Relaxed structures from a DFT study of an interstitial O2 molecule in amorphous InGaZnO4

They can include metastable forms and reference structures, such as a clean host or a free molecule. Learned potentials proposed many of the starting structures, and made any amorphous part.

A periodic cell (Ga24In24O98Zn24, charge -2), relaxed in HSE06:
170
Lattice="12.747 0 0 0 12.747 0 0 0 12.747" pbc="T T T"
In 8.717 1.825 0.118
O 3.757 7.113 0.146
O 6.887 2.99 0.158
O 10.076 3.399 0.218
In 7.039 10.185 0.219
O 8.189 12.244 0.313
O 6.673 5.758 0.399
O 10.428 7.025 0.363
Zn 5.086 2.092 0.474
O 5.986 8.377 0.607
Ga 9.944 11.513 0.581
O 11.278 0.02 0.721
In 12.626 3.136 0.747
O 9.057 9.65 0.714
In 3.355 11.655 0.684
O 1.022 6.69 1.148
O 1.526 12.619 1.099
Zn 3.902 8.747 1.319
O 3.963 0.831 1.543
O 12.633 10.243 1.514
Zn 6.952 7.14 1.734
Zn 3.216 3.994 1.783
Zn 6.645 4.282 1.843
O 1.614 2.938 2.001
Zn 10.047 3.997 2.048
O 4.98 3.308 2.074
O 8.335 1.681 2.16
Ga 10.33 6.973 2.171
Zn 12.468 12.157 2.154
Ga 2.129 1.197 2.314
O 11.47 2.684 2.403
O 7.023 10.361 2.425
O 3.893 10.458 2.464
O 11.225 5.48 2.638
O 9.623 11.471 2.567
In 7.771 12.503 2.551
O 8.539 7.314 2.747
O 8.303 4.442 2.904
In 8.962 9.434 2.89
O 3.456 7.722 2.955
O 10.929 8.477 3.019
In 1.53 6.844 3.124
Zn 5.027 1.631 3.209
Ga 12.403 9.529 3.168
O 6.175 6.077 3.259
O 0.573 0.819 3.411
Ga 5.483 10.682 3.404
O 2.989 5.124 3.491
Ga 4.442 6.375 3.727
O 5.925 12.464 3.659
O 3.151 1.629 3.99
O 1.16 8.808 3.993
O 11.995 11.107 4
Ga 11.941 2.138 4.064
In 8.419 2.583 4.081
Ga 7.988 5.888 4.226
Zn 2.985 9.674 4.169
O 6.404 2.158 4.518
O 8.399 0.375 4.623
In 10.074 11.773 4.646
In 11.42 5.222 4.688
O 10.257 3.343 4.779
In 2.341 3.506 4.781
O 5.062 9.519 4.751
O 0.498 6.313 4.853
O 9.029 9.843 4.9
Zn 0.435 12.347 4.906
O 0.26 3.42 4.998
O 9.688 6.383 4.974
O 2.408 11.558 5.042
O 11.289 0.775 5.122
Ga 3.246 0.421 5.42
Ga 6.688 0.429 5.513
O 4.44 6.887 5.474
O 7.633 4.548 5.571
O 7.346 7.216 5.832
Ga 5.736 8.2 5.864
O 4.065 3.557 5.986
O 4.864 0.106 6.131
Zn 6.008 3.409 6.054
In 9.534 8.17 6.073
O 11.596 8.911 6.141
In 0.62 7.911 6.168
O 2.203 1.349 6.627
Zn 9.614 3.888 6.628
Zn 3.874 5.498 6.654
O 2.253 9.11 6.698
O 11.46 4.933 6.847
O 10.171 11.652 6.759
O 0.19 12.026 6.827
O 6.877 1.84 6.931
O 1.923 4.453 6.905
Zn 1.904 10.962 6.86
O 7.07 11.797 6.882
Ga 0.184 3.807 7.023
Ga 7.339 5.715 7.125
Zn 11.747 10.502 7.148
In 10.956 0.808 7.242
O 9.566 2.193 7.536
O 5.662 5.004 7.47
O 12.56 2.115 7.618
O 5.543 8.736 7.592
Ga 8.603 11.23 7.642
O 8.47 9.392 7.811
In 3.164 2.84 7.856
O 10.162 7.201 7.946
Ga 1.034 0.621 8.015
O 8.649 4.777 8.101
In 5.444 12.419 8.088
O 3.426 6.802 8.233
O 7.021 1.366 8.278
O 0.355 7.168 8.27
In 3.634 8.925 8.286
Ga 11.594 5.973 8.471
O 2.139 11.92 8.536
O 4.386 1.443 8.805
O 7.072 6.821 8.825
O 0.172 4.476 8.943
Zn 10.032 8.912 8.924
In 1.823 5.719 9.104
O 11.671 9.944 9.058
O 4.692 10.726 9.14
O 11.907 0.282 9.231
In 5.129 6.001 9.229
O 1.718 1.854 9.343
In 8.727 2.67 9.333
In 6.889 8.886 9.299
O 9.324 11.672 9.288
O 3.435 4.342 9.352
In 8.941 6.28 9.621
Zn 0.28 8.526 9.775
O 2.168 9.341 9.785
In 12.483 2.5 9.922
Ga 5.814 1.891 9.953
Ga 11.155 11.518 10.024
O 10.601 3.246 10.116
O 6.858 3.358 10.081
O 10.949 6.039 10.223
Ga 2.001 11.161 10.194
O 6.152 0.074 10.254
Zn 3.104 1.129 10.441
O 8.907 8.287 10.416
O 5.067 7.903 10.523
Zn 8.075 12.215 10.685
O 6.93 10.358 10.807
O 8.706 1.273 10.922
O 1.882 6.748 10.931
Ga 5.178 11.349 10.856
O 5.364 5.278 11.141
Zn 3.811 3.983 11.207
O 8.673 5.024 11.237
O 0.45 11.31 11.165
O 3.286 12.091 11.171
Zn 3.149 8.372 11.273
O 4.491 2.175 11.381
Ga 10.529 4.509 11.473
O 12.333 8.426 11.598
O 10.456 10.851 11.608
Ga 7.008 4.401 11.692
O 0.294 1.947 11.855
In 10.224 8.741 11.955
O 12.269 4.743 12.239
Ga 5.455 6.915 12.184
Zn 0.133 0.11 12.318
Zn 12.266 6.645 12.508
Ga 2.22 6.12 12.629
Zn 0.651 9.794 12.599
O 2.757 4.411 12.708
O 2.649 9.684 12.709
O 5.258 11.225 12.688
